Relaxed surfaces of Pd2Ga3 (P-3m1)

Miller indices refer to the conventional cell with roughly a = 4.2 Å, c = 5.2 Å. A slab's termination, or an adsorbate's site, needn't be the most stable one. Unless it was free, the lattice is the bulk crystal's, which may come from another functional.

A (01-11) slab (9 Ga and 6 Pd atoms), relaxed in RPBE:
15
Lattice="4.3643 0 0 -2.1821 6.5006 0 0 0 22.3044" pbc="T T F"
Ga 2.182 3.731 7.456
Pd 0 5.166 7.679
Ga 0 0.11 7.886
Pd 2.182 1.408 8.618
Ga 0 2.952 9.013
Ga 0 5.723 10.244
Pd 0 0.81 10.607
Ga 2.182 2.198 11.152
Pd 0 3.585 11.697
Ga 2.182 5.173 12.06
Ga 0 1.443 13.292
Pd 2.182 2.987 13.687
Ga 0 4.285 14.419
Pd 2.182 5.73 14.625
Ga 2.182 0.664 14.848

A (01-11) slab with C added as an adsorbate (1 C, 18 Ga and 12 Pd atoms), relaxed in RPBE with the first 18 atoms held:
31
Lattice="2.1821 6.5006 0 -8.7286 0 0 0 0 22.3044" pbc="T T F"
Ga -6.546 3.731 6.206
Ga -2.182 3.731 6.206
Pd -4.364 5.166 6.429
Pd 0 5.166 6.429
Ga -4.364 0.11 6.636
Ga 0 0.11 6.636
Pd -6.546 1.408 7.368
Pd -2.182 1.408 7.368
Ga -4.364 2.952 7.763
Ga 0 2.952 7.763
Ga -4.364 5.723 8.994
Ga 0 5.723 8.994
Pd -4.364 0.81 9.357
Pd 0 0.81 9.357
Ga -6.546 2.198 9.902
Ga -2.182 2.198 9.902
Pd -4.364 3.585 10.447
Pd 0 3.585 10.447
Ga -2.197 5.11 10.765
Ga -6.525 5.201 10.779
Ga -4.211 1.287 12.03
Ga 0.159 1.39 12.022
Pd -6.635 3.151 12.327
Pd -2.039 2.8 12.432
Ga 0.023 4.328 13.165
Pd -2.238 5.519 13.293
Pd -6.226 5.735 13.378
Ga -2.01 0.484 13.562
C -5.282 2.191 13.626
Ga -4.195 3.867 13.589
Ga -6.434 0.644 13.997

A (01-11) slab with C added as an adsorbate (1 C, 18 Ga and 12 Pd atoms), relaxed in RPBE with the first 18 atoms held:
31
Lattice="2.1821 6.5006 0 -8.7286 0 0 0 0 22.3044" pbc="T T F"
Ga -6.546 3.731 6.206
Ga -2.182 3.731 6.206
Pd -4.364 5.166 6.429
Pd 0 5.166 6.429
Ga -4.364 0.11 6.636
Ga 0 0.11 6.636
Pd -6.546 1.408 7.368
Pd -2.182 1.408 7.368
Ga -4.364 2.952 7.763
Ga 0 2.952 7.763
Ga -4.364 5.723 8.994
Ga 0 5.723 8.994
Pd -4.364 0.81 9.357
Pd 0 0.81 9.357
Ga -6.546 2.198 9.902
Ga -2.182 2.198 9.902
Pd -4.364 3.585 10.447
Pd 0 3.585 10.447
Ga -6.533 5.147 10.774
Ga -2.19 5.203 10.818
Ga -0.027 1.407 11.957
Ga -4.327 1.454 12.015
Pd -6.496 2.986 12.423
Pd -2.215 3.103 12.414
Ga -4.401 4.501 13.037
Ga 0.035 4.007 13.223
Ga -6.572 0.648 13.438
Pd -6.686 5.809 13.355
Pd -2.114 5.836 13.409
Ga -2.168 1.147 13.888
C -0.079 5.739 14.098

A (01-11) slab (18 Ga and 12 Pd atoms), relaxed in RPBE with the first 18 atoms held:
30
Lattice="2.1821 6.5006 0 -8.7286 0 0 0 0 22.3044" pbc="T T F"
Ga -6.546 3.731 6.206
Ga -2.182 3.731 6.206
Pd -4.364 5.166 6.429
Pd 0 5.166 6.429
Ga -4.364 0.11 6.636
Ga 0 0.11 6.636
Pd -6.546 1.408 7.368
Pd -2.182 1.408 7.368
Ga -4.364 2.952 7.763
Ga 0 2.952 7.763
Ga -4.364 5.723 8.994
Ga 0 5.723 8.994
Pd -4.364 0.81 9.357
Pd 0 0.81 9.357
Ga -6.546 2.198 9.902
Ga -2.182 2.198 9.902
Pd -4.364 3.585 10.447
Pd 0 3.585 10.447
Ga -6.546 5.176 10.809
Ga -2.183 5.175 10.808
Ga -4.355 1.437 12.029
Ga 0.009 1.438 12.03
Pd -6.538 2.986 12.436
Pd -2.174 2.985 12.436
Ga -4.354 4.273 13.166
Ga 0.01 4.275 13.164
Pd -6.534 5.727 13.378
Pd -2.172 5.727 13.378
Ga -6.536 0.681 13.619
Ga -2.172 0.68 13.619

A (01-11) slab with CH3 added as an adsorbate (1 C, 18 Ga, 3 H and 12 Pd atoms), relaxed in RPBE with the first 18 atoms held:
34
Lattice="2.1821 6.5006 0 -8.7286 0 0 0 0 22.3044" pbc="T T F"
Ga -6.546 3.731 6.206
Ga -2.182 3.731 6.206
Pd -4.364 5.166 6.429
Pd 0 5.166 6.429
Ga -4.364 0.11 6.636
Ga 0 0.11 6.636
Pd -6.546 1.408 7.368
Pd -2.182 1.408 7.368
Ga -4.364 2.952 7.763
Ga 0 2.952 7.763
Ga -4.364 5.723 8.994
Ga 0 5.723 8.994
Pd -4.364 0.81 9.357
Pd 0 0.81 9.357
Ga -6.546 2.198 9.902
Ga -2.182 2.198 9.902
Pd -4.364 3.585 10.447
Pd 0 3.585 10.447
Ga -6.552 5.18 10.781
Ga -2.182 5.175 10.77
Ga -4.459 1.494 12.085
Ga 0.114 1.469 12.06
Pd -6.537 3.044 12.407
Pd -2.187 3.021 12.41
Ga -4.365 4.419 13.099
Ga 0.001 4.266 13.18
Pd -6.59 5.77 13.317
Pd -2.147 5.762 13.294
Ga -2.181 0.717 13.468
Ga -6.543 0.819 13.88
C -6.55 1.084 15.883
H -5.614 1.582 16.177
H -7.4 1.728 16.15
H -6.634 0.123 16.408
